Computed properties of Li2CuBiS4 (I-42m)

Li2CuBiS4 was derived from Cu3BiS4 (I-42m; itself a constructed crystal) by replacing 66.7% of the Cu by Li in an ordered pattern.

Method
The DFT code relaxed the cell in r2SCAN, with the DFT code's soft PAW datasets, plane waves to 500 eV, Gaussian smearing of 0.1 eV. A copy was also relaxed with the hybrid HSE06, PBEsol and the machine-learned potential PET-MAD-S 1.6.

Computing times, on virtual CPUs of a shared AMD EPYC server
Method | k-points | One run
r2SCAN | 9×9×9 | 1.7 min on 1 CPU
PBEsol | 9×9×9 | 73 s on 1 CPU
r2SCAN+SOC | 9×9×9 | 2.1 min on 2 CPUs
HSE06 | 9×9×9 | 66 s on 12 CPUs
PET-MAD-S 1.6 | n/a | under 1 s on 1 CPU
One run is the wall time to compute the 8-atom cell from scratch, at fixed geometry with those k-points, plus any analysis of its bands, orbitals and charges, which differs between methods.

Spin-orbit coupling is left out of the properties listed below, though the crystal holds Bi. The formation energy's elemental references include the S8 molecule. The density of states is a broadened average over interpolated bands, and can be 20% or more from the value at the Fermi level itself.

Properties
Property | r2SCAN | HSE06 | PBEsol | PET-MAD-S 1.6
Band gap (eV) | 0.03 | 0.86 | 0.00 | n/a
Formation energy (eV/atom) | −0.676 | −0.614 | −0.564 | −0.683
Volume per atom (Å³) | 21.46 | 21.47 | 20.98 | 21.47
Bulk modulus (GPa) | n/a | 41 | 43 | 43
Density of states within 0.4 eV of E_F (states/eV per atom) | n/a | n/a | 0.40 | n/a
Shear modulus (GPa) | n/a | 18 | 13 | 18
Debye temperature from elasticity (K) | n/a | 256 | 218 | 253

Stability
At 0 K, r2SCAN finds no imaginary vibration at the zone centre.

Structure
The crystal is tetragonal (I-42m). Its primitive cell in fractional coordinates:
a, b, c = 6.867, 6.867, 6.867 Å; α, β, γ = 132.7°, 132.7°, 69.12°
S 0.1439 0.6064 0
S 0.3936 0.3936 0.5375
S 0.6064 0.1439 0
S 0.8561 0.8561 0.4625
Cu 0.5 0.5 0
Li 0.25 0.75 0.5
Li 0.75 0.25 0.5
Bi 0 0 0